Relaxed surfaces of Ba3AlNO3H2 (Cmce)

Miller indices refer to the conventional cell with roughly a = 10.3 Å, b = 10.2 Å, c = 11.7 Å. A slab's termination, or an adsorbate's site, needn't be the most stable one. Unless it was free, the lattice is the bulk crystal's, which may come from another functional.

A (101) slab (12 Al, 36 Ba, 24 H, 12 N and 36 O atoms), relaxed in r2SCAN+rVV10 with the first 52 atoms held:
120
Lattice="10.228 0 0 0 15.5843 0 0 0 27.408" pbc="T T F"
O 0.16 3.037 11.659
Ba 8.515 5.191 11.705
O 10.068 10.829 11.659
Ba 1.713 12.983 11.705
Ba 2.483 1.367 11.769
Ba 7.597 1.367 11.769
Ba 1.713 5.335 11.833
Ba 2.631 9.159 11.769
Ba 7.745 9.159 11.769
Ba 8.515 13.127 11.833
O 10.068 7.49 11.88
O 0.16 15.282 11.88
O 3.698 6.606 12.964
N 6.534 6.646 12.999
N 3.694 14.438 12.999
O 6.53 14.398 12.964
Ba 5.114 4.086 13.093
Ba 5.114 11.879 13.093
O 5.274 1.453 13.44
H 7.385 7.076 13.381
O 4.954 9.245 13.44
H 2.843 14.869 13.381
H 2.557 3.543 13.704
H 7.671 3.543 13.704
Al 10.151 7.396 13.666
Al 5.037 7.482 13.742
H 2.557 11.335 13.704
H 7.671 11.335 13.704
Al 0.077 15.189 13.666
Al 5.191 15.274 13.742
H 7.957 0.01 14.026
O 10.068 5.633 13.968
H 2.271 7.802 14.026
O 0.16 13.425 13.968
Ba 0 3 14.315
Ba 0 10.792 14.315
N 8.808 0.44 14.409
O 1.416 0.48 14.444
N 1.42 8.232 14.409
O 8.812 8.272 14.444
O 4.954 7.388 15.528
O 5.274 15.18 15.528
Ba 3.401 1.751 15.575
Ba 2.631 5.719 15.639
Ba 7.745 5.719 15.639
Ba 6.827 9.543 15.575
Ba 2.483 13.511 15.639
Ba 7.597 13.511 15.639
Ba 6.827 1.895 15.703
O 4.954 4.05 15.749
Ba 3.401 9.687 15.703
O 5.274 11.842 15.749
Ba 3.591 1.121 7.993
Ba 6.767 9.367 8.032
O 4.651 3.285 8.157
Ba 2.536 4.618 8.225
O 4.952 11.086 8.223
Ba 2.518 11.853 8.238
H 8.095 2.511 9.031
H 2.229 9.295 9.102
O 1.617 2.134 9.219
N 1.319 9.744 9.15
N 8.935 2 9.3
Ba 10.159 7.503 9.293
O 8.757 9.818 9.322
H 2.713 14.495 9.302
Ba 10.076 15.339 9.267
O 0.222 12.472 9.446
O 0.378 4.765 9.487
H 7.541 7.085 9.515
H 2.635 6.904 9.651
Al 0.121 3.013 9.855
Al 5.09 3.063 9.884
Al 10.166 10.761 9.875
Al 5.049 10.818 9.972
H 7.227 11.656 10.047
H 7.657 14.817 10.046
O 4.871 1.273 10.082
O 5.279 9.049 10.12
H 2.822 3.478 10.405
Ba 5.175 6.486 10.534
Ba 5.199 14.267 10.534
N 3.661 3.988 10.7
O 3.615 11.508 10.739
O 6.438 3.78 10.759
N 6.483 11.709 10.753
O 8.904 3.306 16.649
N 1.453 3.098 16.708
N 8.859 10.961 16.655
O 1.499 11.163 16.669
Ba 10.167 0.6 16.874
Ba 10.143 8.404 16.874
H 2.292 3.609 17.003
O 0.243 5.813 17.326
O 10.063 13.622 17.288
H 7.685 7.854 17.362
H 8.115 11.015 17.361
Al 0.065 11.852 17.436
Al 0.024 4.024 17.524
Al 5.176 11.91 17.533
Al 4.993 4.073 17.553
H 2.479 0.182 17.757
H 7.801 0.001 17.892
O 4.736 2.321 17.921
O 4.892 10.198 17.962
N 6.407 5.086 18.108
Ba 5.266 7.332 18.141
H 2.401 8.175 18.106
O 6.585 12.852 18.086
Ba 5.183 15.167 18.115
O 3.497 4.952 18.189
N 3.795 12.926 18.258
H 2.885 13.375 18.306
H 7.247 4.576 18.377
Ba 2.578 2.468 19.183
Ba 2.596 10.817 19.17
O 0.162 11.584 19.185
O 0.463 3.801 19.251
Ba 1.523 5.965 19.415
Ba 8.575 13.303 19.376

A (101) slab (20 Al, 60 Ba, 40 H, 20 N and 60 O atoms), relaxed in r2SCAN+rVV10 with the first 76 atoms held:
200
Lattice="10.228 0 0 0 15.5843 0 0 0 35.1466" pbc="T T F"
Al 5.037 7.482 13.742
Al 5.191 15.274 13.742
H 7.957 0.01 14.026
O 10.068 5.633 13.968
H 2.271 7.802 14.026
O 0.16 13.425 13.968
Ba 0 3 14.315
Ba 0 10.792 14.315
N 8.808 0.44 14.409
O 1.416 0.48 14.444
N 1.42 8.232 14.409
O 8.812 8.272 14.444
O 4.954 7.388 15.528
O 5.274 15.18 15.528
Ba 3.401 1.751 15.575
Ba 2.631 5.719 15.639
Ba 7.745 5.719 15.639
Ba 6.827 9.543 15.575
Ba 2.483 13.511 15.639
Ba 7.597 13.511 15.639
Ba 6.827 1.895 15.703
O 4.954 4.05 15.749
Ba 3.401 9.687 15.703
O 5.274 11.842 15.749
O 8.812 3.166 16.833
O 1.416 10.958 16.833
N 1.42 3.206 16.868
N 8.808 10.998 16.868
Ba 0 0.646 16.962
Ba 0 8.438 16.962
H 2.271 3.636 17.251
O 10.068 5.805 17.309
H 7.957 11.428 17.251
O 0.16 13.597 17.309
Al 5.037 3.956 17.535
Al 5.191 11.748 17.535
H 2.557 0.103 17.573
H 7.671 0.103 17.573
Al 10.151 4.041 17.611
H 2.557 7.895 17.573
H 7.671 7.895 17.573
Al 0.077 11.834 17.611
O 4.954 2.193 17.837
O 5.274 9.985 17.837
H 7.385 4.361 17.896
H 2.843 12.154 17.896
Ba 5.114 7.351 18.184
Ba 5.114 15.144 18.184
O 3.698 4.832 18.314
N 6.534 4.792 18.278
N 3.694 12.584 18.278
O 6.53 12.624 18.314
O 10.068 3.948 19.398
Ba 1.713 6.103 19.444
O 0.16 11.74 19.398
Ba 8.515 13.895 19.444
Ba 2.631 2.279 19.508
Ba 7.745 2.279 19.508
Ba 2.483 10.071 19.508
Ba 7.597 10.071 19.508
O 10.068 0.609 19.618
Ba 8.515 6.247 19.572
O 0.16 8.401 19.618
Ba 1.713 14.039 19.572
O 6.53 7.518 20.702
N 3.694 7.558 20.738
O 3.698 15.31 20.702
N 6.534 15.35 20.738
Ba 5.114 4.998 20.831
Ba 5.114 12.79 20.831
H 7.385 0.196 21.12
H 2.843 7.988 21.12
O 4.954 2.364 21.179
O 5.274 10.156 21.179
Al 10.151 0.516 21.405
Al 0.077 8.308 21.405
Ba 3.619 1.12 7.991
Ba 6.788 9.404 8.038
O 4.648 3.304 8.169
Ba 2.531 11.852 8.24
Ba 2.566 4.668 8.26
O 4.964 11.119 8.254
H 8.212 2.526 8.936
H 2.203 9.274 9.09
N 1.302 9.745 9.097
O 1.666 2.132 9.189
H 2.728 14.469 9.244
Ba 10.138 7.505 9.305
Ba 10.142 15.335 9.305
N 8.972 2.066 9.434
H 7.505 7.03 9.373
O 8.741 9.847 9.408
O 0.398 4.769 9.505
O 0.208 12.475 9.482
H 2.606 6.952 9.693
Al 0.228 3.015 9.884
Al 5.051 3.075 9.896
Al 10.193 10.753 9.893
Al 5.043 10.819 10.001
H 7.684 14.801 10.023
O 4.893 1.283 10.092
O 5.328 9.061 10.114
H 7.2 11.651 10.078
H 2.782 3.528 10.467
Ba 5.141 6.52 10.545
Ba 5.197 14.244 10.545
N 3.647 4.007 10.735
O 6.408 3.775 10.76
O 3.597 11.488 10.753
N 6.47 11.71 10.8
Ba 8.474 5.043 11.483
Ba 7.57 1.417 11.647
O 0.356 3.054 11.684
O 0.009 10.794 11.691
Ba 1.706 12.972 11.722
O 10.041 7.465 11.845
Ba 2.524 9.203 11.785
Ba 7.672 9.223 11.798
Ba 8.535 13.079 11.822
O 0.204 15.262 11.849
Ba 2.574 1.412 11.857
Ba 1.676 5.385 11.93
O 3.71 6.637 12.94
N 6.524 6.638 12.944
O 6.518 14.391 12.947
N 3.716 14.42 12.967
Ba 5.113 4.101 13.144
Ba 5.106 11.881 13.165
H 7.404 7.028 13.298
H 2.855 14.839 13.337
O 5.19 1.447 13.441
O 4.968 9.246 13.45
H 7.7 3.57 13.676
Al 10.126 7.39 13.655
H 7.69 11.371 13.744
Al 0.078 15.193 13.655
H 2.555 3.58 13.777
H 2.54 11.355 13.753
H 2.574 4.435 21.394
H 7.652 4.419 21.403
H 2.559 12.21 21.369
Al 5.036 0.597 21.492
Al 5.216 8.4 21.492
H 7.642 12.22 21.471
O 0.146 6.544 21.697
O 10.152 14.343 21.705
H 2.259 0.95 21.809
H 7.938 8.762 21.849
Ba 0.008 3.908 21.981
Ba 0.001 11.688 22.003
N 1.398 1.37 22.18
O 8.824 1.399 22.2
O 1.404 9.153 22.207
N 8.818 9.152 22.203
Ba 3.438 10.405 23.217
O 4.91 0.528 23.298
Ba 6.807 2.711 23.325
Ba 7.67 6.567 23.349
O 5.301 8.324 23.301
Ba 2.54 14.378 23.29
Ba 3.408 2.817 23.424
Ba 2.59 6.587 23.362
O 5.105 4.996 23.455
O 4.758 12.736 23.462
Ba 7.772 14.373 23.5
Ba 6.868 10.746 23.664
N 8.872 4.079 24.347
O 1.517 4.302 24.394
N 1.467 11.783 24.412
O 8.934 12.015 24.386
Ba 10.145 1.546 24.602
Ba 10.201 9.27 24.601
H 2.332 12.262 24.679
O 10.014 6.728 25.033
H 7.658 0.989 25.124
H 8.142 4.139 25.069
Al 0.071 4.971 25.146
O 0.221 14.506 25.054
Al 5.149 5.036 25.253
Al 0.063 12.714 25.25
Al 4.886 12.775 25.263
H 2.508 8.838 25.454
O 4.716 11.02 25.642
O 4.906 3.315 25.664
O 6.601 5.942 25.739
N 6.37 13.724 25.713
Ba 5.2 0.455 25.841
Ba 5.204 8.285 25.842
H 7.837 8.76 25.774
H 2.386 1.321 25.903
O 3.448 13.658 25.958
N 3.812 6.044 26.05
H 2.911 6.516 26.056
H 7.13 13.263 26.211
Ba 2.583 3.937 26.907
O 0.15 4.67 26.893
Ba 2.548 11.122 26.887
O 0.466 12.485 26.977
Ba 8.554 6.386 27.108
Ba 1.495 14.669 27.155
